Relaxed structures: Fm-3m NaBr(110) on Pmc21 AlInN2(100) [wurtzite (11-20)]

4 cells of NaBr(110) on 3 of AlInN2(100), with [001] along [010]; the film is strained by −2.2% and −3.3% in the plane and +2.4% along its normal. The learned potential PET-MAD placed the film on the substrate, for up to three pairs of terminations. DFT then relaxed up to 6 Å on each side of the interface, with the rest of the substrate held and the rest of the film rigid, and the same atoms of each slab alone.

The interface (36 Al, 36 Br, 36 In, 72 N and 36 Na atoms), relaxed in r2SCAN+rVV10:
216
Lattice="0 5.7621 0 -16.1045 0 0 0 0 50.4" pbc="T T F"
In -13.349 0.914 6.639
In -7.981 0.914 6.639
In -2.613 0.914 6.639
N -11.294 1.071 6.598
N -5.926 1.071 6.598
N -0.557 1.071 6.598
N -13.979 4.695 6.6
N -8.611 4.695 6.6
N -3.243 4.695 6.6
In -16.035 4.851 6.637
In -10.666 4.851 6.637
In -5.298 4.851 6.637
N -14.235 2.113 8.143
N -8.867 2.113 8.143
N -3.499 2.113 8.143
N -11.55 3.653 8.142
N -6.182 3.653 8.142
N -0.814 3.653 8.142
Al -10.748 1.951 8.159
Al -5.379 1.951 8.159
Al -0.011 1.951 8.159
Al -13.431 3.813 8.159
Al -8.063 3.813 8.159
Al -2.695 3.813 8.159
In -13.43 1.01 9.822
In -8.062 1.01 9.822
In -2.693 1.01 9.822
N -11.246 1.095 9.825
N -5.878 1.095 9.825
N -0.51 1.095 9.825
N -13.929 4.669 9.827
N -8.561 4.669 9.827
N -3.193 4.669 9.827
In -10.745 4.753 9.823
In -5.377 4.753 9.823
In -0.009 4.753 9.823
Al -16.093 1.957 11.458
Al -10.725 1.957 11.458
Al -5.357 1.957 11.458
N -14.217 2.109 11.458
N -8.849 2.109 11.458
N -3.481 2.109 11.458
N -11.533 3.653 11.458
N -6.164 3.653 11.458
N -0.796 3.653 11.458
Al -13.409 3.805 11.458
Al -8.041 3.805 11.458
Al -2.673 3.805 11.458
In -13.416 1.014 13.102
In -8.048 1.014 13.102
In -2.68 1.014 13.102
N -11.235 1.093 13.102
N -5.867 1.093 13.102
N -0.499 1.093 13.102
In -16.101 4.748 13.102
N -13.919 4.669 13.102
In -10.732 4.748 13.102
N -8.551 4.669 13.102
In -5.364 4.748 13.102
N -3.183 4.669 13.102
Al -16.093 1.957 14.746
Al -10.725 1.957 14.746
Al -5.357 1.957 14.746
N -14.217 2.109 14.746
N -8.849 2.109 14.746
N -3.481 2.109 14.746
N -11.533 3.653 14.746
N -6.164 3.653 14.746
N -0.796 3.653 14.746
Al -13.409 3.805 14.746
Al -8.041 3.805 14.746
Al -2.673 3.805 14.746
In -13.416 1.014 16.39
In -8.048 1.014 16.39
In -2.68 1.014 16.39
N -11.235 1.093 16.39
N -5.867 1.093 16.39
N -0.499 1.093 16.39
In -16.101 4.748 16.39
N -13.919 4.669 16.39
In -10.732 4.748 16.39
N -8.551 4.669 16.39
In -5.364 4.748 16.39
N -3.183 4.669 16.39
Al -16.093 1.957 18.034
Al -10.725 1.957 18.034
Al -5.357 1.957 18.034
N -14.217 2.109 18.034
N -8.849 2.109 18.034
N -3.481 2.109 18.034
N -11.533 3.653 18.034
N -6.164 3.653 18.034
N -0.796 3.653 18.034
Al -13.409 3.805 18.034
Al -8.041 3.805 18.034
Al -2.673 3.805 18.034
In -13.416 1.014 19.678
In -8.048 1.014 19.678
In -2.68 1.014 19.678
N -11.235 1.093 19.678
N -5.867 1.093 19.678
N -0.499 1.093 19.678
In -16.101 4.748 19.678
N -13.919 4.669 19.678
In -10.732 4.748 19.678
N -8.551 4.669 19.678
In -5.364 4.748 19.678
N -3.183 4.669 19.678
Al -16.086 1.947 21.302
Al -10.719 1.968 21.308
Al -5.355 1.966 21.275
N -14.201 2.091 21.335
N -8.835 2.11 21.343
N -3.471 2.089 21.348
N -11.523 3.673 21.347
N -6.149 3.671 21.335
N -0.782 3.652 21.343
Al -13.407 3.797 21.275
Al -8.034 3.815 21.302
Al -2.667 3.794 21.308
N -0.523 1.027 22.91
N -11.253 1.085 22.935
N -5.912 1.062 22.883
N -13.964 4.699 22.883
N -8.576 4.734 22.911
N -3.2 4.677 22.935
In -13.433 0.989 23.043
In -5.381 4.773 23.043
In -2.689 0.996 23.054
In -8.091 1.059 23.081
In -0.039 4.703 23.081
In -10.741 4.766 23.054
Al -5.284 2.15 24.227
Al -13.336 3.612 24.227
Al -16.064 2.015 24.382
Al -10.714 2.063 24.446
Al -8.011 3.746 24.383
Al -2.661 3.698 24.446
N -3.548 2.118 24.64
N -14.29 2.167 24.587
N -11.6 3.643 24.64
N -6.238 3.595 24.587
N -8.925 2.204 24.68
N -0.873 3.557 24.68
Br -11.675 0.779 26.577
Br -3.623 4.983 26.577
Br -0.109 0.62 26.656
Br -8.164 5.138 26.658
Na -7.976 2.199 26.849
Na -16.022 3.558 26.847
Na -3.495 2.075 26.946
Na -11.543 3.688 26.946
Na -13.911 0.546 28.568
Na -5.858 5.213 28.569
Br -5.793 2.363 28.744
Br -13.843 3.396 28.744
Na -9.862 0.051 28.956
Na -1.809 5.707 28.953
Br -9.805 2.899 29.068
Br -1.752 2.859 29.065
Br -15.833 0.112 30.962
Br -11.907 0.125 30.955
Na -7.759 2.762 31.026
Na -3.837 2.755 31.017
Na -15.811 2.996 31.025
Na -11.89 3.004 31.018
Br -7.78 5.646 30.962
Br -3.855 5.634 30.954
Br -13.86 2.879 33.127
Br -9.834 2.879 33.127
Br -5.808 2.879 33.127
Br -1.781 2.879 33.127
Na -13.86 5.76 33.127
Na -9.834 5.76 33.127
Na -5.808 5.76 33.127
Na -1.781 5.76 33.127
Na -15.873 2.879 35.259
Na -11.847 2.879 35.259
Na -7.821 2.879 35.259
Na -3.794 2.879 35.259
Br -15.873 5.76 35.259
Br -11.847 5.76 35.259
Br -7.821 5.76 35.259
Br -3.794 5.76 35.259
Br -13.86 2.879 37.391
Br -9.834 2.879 37.391
Br -5.808 2.879 37.391
Br -1.781 2.879 37.391
Na -13.86 5.76 37.391
Na -9.834 5.76 37.391
Na -5.808 5.76 37.391
Na -1.781 5.76 37.391
Na -15.877 2.878 39.485
Na -11.851 2.878 39.485
Na -7.825 2.878 39.485
Na -3.799 2.878 39.485
Br -15.87 5.759 39.541
Br -11.844 5.759 39.541
Br -7.818 5.759 39.541
Br -3.792 5.759 39.541
Br -13.863 2.878 41.608
Br -9.837 2.878 41.608
Br -5.811 2.878 41.608
Br -1.785 2.878 41.608
Na -13.851 5.761 41.738
Na -9.825 5.761 41.738
Na -5.798 5.761 41.738
Na -1.772 5.761 41.738
Na -15.88 2.878 43.607
Na -11.854 2.878 43.607
Na -7.828 2.878 43.607
Na -3.801 2.878 43.607
Br -15.866 5.759 43.848
Br -11.839 5.759 43.848
Br -7.813 5.759 43.848
Br -3.787 5.759 43.848

The strained slab of Fm-3m NaBr(110) alone (36 Br and 36 Na atoms), relaxed in r2SCAN+rVV10:
72
Lattice="0 5.7621 0 -16.1045 0 0 0 0 30.24" pbc="T T F"
Br -15.875 0.005 6.536
Br -7.821 0 6.538
Br -3.796 5.747 6.535
Br -11.848 5.753 6.533
Na -15.886 2.89 6.769
Na -11.858 2.872 6.767
Na -7.832 2.883 6.768
Na -3.805 2.865 6.767
Na -13.863 -0.001 8.629
Na -9.835 5.759 8.632
Na -5.806 5.757 8.632
Na -1.784 5.759 8.633
Br -13.868 2.88 8.769
Br -9.843 2.876 8.77
Br -5.815 2.874 8.77
Br -1.79 2.877 8.772
Br -15.876 5.758 10.839
Br -11.85 5.76 10.838
Br -7.823 5.756 10.841
Br -3.798 5.757 10.838
Na -15.879 2.879 10.894
Na -11.855 2.881 10.893
Na -7.83 2.877 10.893
Na -3.803 2.878 10.893
Br -13.865 2.88 12.986
Br -9.839 2.88 12.986
Br -5.813 2.88 12.986
Br -1.787 2.88 12.986
Na -13.865 5.761 12.986
Na -9.839 5.761 12.986
Na -5.813 5.761 12.986
Na -1.787 5.761 12.986
Na -15.878 2.88 15.118
Na -11.852 2.88 15.118
Na -7.826 2.88 15.118
Na -3.8 2.88 15.118
Br -15.878 5.761 15.118
Br -11.852 5.761 15.118
Br -7.826 5.761 15.118
Br -3.8 5.761 15.118
Br -13.865 2.88 17.25
Br -9.839 2.88 17.25
Br -5.813 2.88 17.25
Br -1.787 2.88 17.25
Na -13.865 5.761 17.25
Na -9.839 5.761 17.25
Na -5.813 5.761 17.25
Na -1.787 5.761 17.25
Na -15.883 2.879 19.344
Na -11.857 2.879 19.344
Na -7.83 2.879 19.344
Na -3.804 2.879 19.344
Br -15.876 5.759 19.399
Br -11.849 5.759 19.399
Br -7.823 5.759 19.399
Br -3.797 5.759 19.399
Br -13.869 2.879 21.466
Br -9.843 2.879 21.466
Br -5.816 2.879 21.466
Br -1.79 2.879 21.466
Na -13.856 5.761 21.596
Na -9.83 5.761 21.596
Na -5.804 5.761 21.596
Na -1.778 5.761 21.596
Na -15.885 2.879 23.466
Na -11.859 2.879 23.466
Na -7.833 2.879 23.466
Na -3.807 2.879 23.466
Br -15.871 5.759 23.707
Br -11.845 5.759 23.707
Br -7.819 5.759 23.707
Br -3.793 5.759 23.707

The interface (36 Al, 36 Br, 36 In, 72 N and 36 Na atoms), relaxed in r2SCAN+rVV10:
216
Lattice="0 5.7621 0 -16.1045 0 0 0 0 51.2" pbc="T T F"
N -14.281 2.096 6.559
N -8.913 2.096 6.559
N -3.545 2.096 6.559
N -11.597 3.668 6.558
N -6.228 3.668 6.558
N -0.86 3.668 6.558
Al -16.03 2.176 6.872
Al -10.662 2.176 6.872
Al -5.294 2.176 6.872
Al -13.345 3.588 6.873
Al -7.977 3.588 6.873
Al -2.609 3.588 6.873
In -13.446 0.976 8.143
In -8.078 0.976 8.143
In -2.71 0.976 8.143
In -10.763 4.79 8.144
In -5.394 4.79 8.144
In -0.026 4.79 8.144
N -11.272 1.093 8.265
N -5.904 1.093 8.265
N -0.536 1.093 8.265
N -13.955 4.671 8.266
N -8.587 4.671 8.266
N -3.219 4.671 8.266
Al -16.089 1.969 9.902
Al -10.721 1.969 9.902
Al -5.353 1.969 9.902
N -14.203 2.084 9.854
N -8.835 2.084 9.854
N -3.467 2.084 9.854
N -11.517 3.679 9.853
N -6.149 3.679 9.853
N -0.781 3.679 9.853
Al -13.404 3.794 9.901
Al -8.036 3.794 9.901
Al -2.668 3.794 9.901
In -13.416 1.014 11.514
In -8.048 1.014 11.514
In -2.68 1.014 11.514
N -11.235 1.093 11.514
N -5.867 1.093 11.514
N -0.499 1.093 11.514
In -16.101 4.748 11.514
N -13.919 4.669 11.514
In -10.732 4.748 11.514
N -8.551 4.669 11.514
In -5.364 4.748 11.514
N -3.183 4.669 11.514
Al -16.093 1.957 13.158
Al -10.725 1.957 13.158
Al -5.357 1.957 13.158
N -14.217 2.109 13.158
N -8.849 2.109 13.158
N -3.481 2.109 13.158
N -11.533 3.653 13.158
N -6.164 3.653 13.158
N -0.796 3.653 13.158
Al -13.409 3.805 13.158
Al -8.041 3.805 13.158
Al -2.673 3.805 13.158
In -13.416 1.014 14.802
In -8.048 1.014 14.802
In -2.68 1.014 14.802
N -11.235 1.093 14.802
N -5.867 1.093 14.802
N -0.499 1.093 14.802
In -16.101 4.748 14.802
N -13.919 4.669 14.802
In -10.732 4.748 14.802
N -8.551 4.669 14.802
In -5.364 4.748 14.802
N -3.183 4.669 14.802
Al -16.093 1.957 16.446
Al -10.725 1.957 16.446
Al -5.357 1.957 16.446
N -14.217 2.109 16.446
N -8.849 2.109 16.446
N -3.481 2.109 16.446
N -11.533 3.653 16.446
N -6.164 3.653 16.446
N -0.796 3.653 16.446
Al -13.409 3.805 16.446
Al -8.041 3.805 16.446
Al -2.673 3.805 16.446
In -13.416 1.014 18.09
In -8.048 1.014 18.09
In -2.68 1.014 18.09
N -11.235 1.093 18.09
N -5.867 1.093 18.09
N -0.499 1.093 18.09
In -16.101 4.748 18.09
N -13.919 4.669 18.09
In -10.732 4.748 18.09
N -8.551 4.669 18.09
In -5.364 4.748 18.09
N -3.183 4.669 18.09
Al -16.093 1.957 19.734
Al -10.725 1.957 19.734
Al -5.357 1.957 19.734
N -14.217 2.109 19.734
N -8.849 2.109 19.734
N -3.481 2.109 19.734
N -11.533 3.653 19.734
N -6.164 3.653 19.734
N -0.796 3.653 19.734
Al -13.409 3.805 19.734
Al -8.041 3.805 19.734
Al -2.673 3.805 19.734
N -11.244 1.089 21.344
N -0.512 1.091 21.346
In -13.421 1.018 21.397
In -8.056 1.013 21.385
In -2.698 1.02 21.394
N -5.873 1.093 21.356
N -13.931 4.67 21.375
N -8.558 4.663 21.372
In -5.381 4.746 21.387
N -3.192 4.669 21.371
In -10.739 4.751 21.365
In -0.008 4.753 21.368
Al -16.1 1.934 23.009
Al -10.762 1.938 23.017
Al -5.391 1.943 23.03
N -11.564 3.636 23.02
N -0.805 3.63 23.034
Al -13.435 3.813 23.047
Al -2.684 3.824 23.046
N -14.229 2.114 23.061
N -8.879 2.1 23.053
N -3.503 2.123 23.075
N -6.193 3.647 23.056
Al -8.078 3.801 23.051
N -0.512 1.041 24.549
In -16.021 4.823 24.529
In -10.73 4.859 24.511
In -8.046 0.929 24.608
N -5.949 1.037 24.552
In -2.586 0.965 24.603
N -11.337 1.066 24.552
N -8.655 4.666 24.623
N -3.176 4.703 24.627
In -5.285 4.797 24.584
In -13.415 0.997 24.68
N -13.935 4.68 24.662
Na -5.673 1.486 26.789
Na -8.611 4.309 27.02
Na -2.821 4.348 27.047
Na -13.785 4.349 27.101
Br -5.793 4.265 27.15
Br -8.762 1.482 27.266
Br -13.914 1.518 27.352
Br -2.788 1.512 27.389
Br -16.035 4.381 29.212
Na -16.059 1.498 29.389
Br -11.849 4.379 29.365
Na -11.899 1.496 29.501
Br -7.968 4.38 29.913
Br -3.768 4.417 29.947
Na -7.962 1.498 29.98
Na -3.805 1.539 30.034
Na -13.948 4.384 31.545
Br -13.965 1.503 31.636
Br -10.038 1.504 31.825
Br -1.711 1.519 31.826
Na -10.027 4.386 31.806
Na -1.709 4.4 31.799
Br -5.894 1.515 31.888
Na -5.882 4.397 31.865
Na -15.948 1.511 33.958
Na -11.922 1.511 33.958
Na -7.896 1.511 33.958
Na -3.869 1.511 33.958
Br -15.948 4.392 33.958
Br -11.922 4.392 33.958
Br -7.896 4.392 33.958
Br -3.869 4.392 33.958
Br -13.935 1.511 36.09
Br -9.909 1.511 36.09
Br -5.883 1.511 36.09
Br -1.856 1.511 36.09
Na -13.935 4.392 36.09
Na -9.909 4.392 36.09
Na -5.883 4.392 36.09
Na -1.856 4.392 36.09
Na -15.948 1.511 38.221
Na -11.922 1.511 38.221
Na -7.896 1.511 38.221
Na -3.869 1.511 38.221
Br -15.948 4.392 38.221
Br -11.922 4.392 38.221
Br -7.896 4.392 38.221
Br -3.869 4.392 38.221
Na -13.939 4.391 40.315
Na -9.913 4.391 40.315
Na -5.887 4.391 40.315
Na -1.861 4.391 40.315
Br -13.932 1.509 40.371
Br -9.906 1.509 40.371
Br -5.88 1.509 40.371
Br -1.854 1.509 40.371
Br -15.951 4.391 42.438
Br -11.925 4.391 42.438
Br -7.899 4.391 42.438
Br -3.873 4.391 42.438
Na -15.939 1.511 42.568
Na -11.912 1.511 42.568
Na -7.886 1.511 42.568
Na -3.86 1.511 42.568
Na -13.942 4.391 44.438
Na -9.916 4.391 44.438
Na -5.889 4.391 44.438
Na -1.863 4.391 44.438
Br -13.928 1.509 44.679
Br -9.901 1.509 44.679
Br -5.875 1.509 44.679
Br -1.849 1.509 44.679
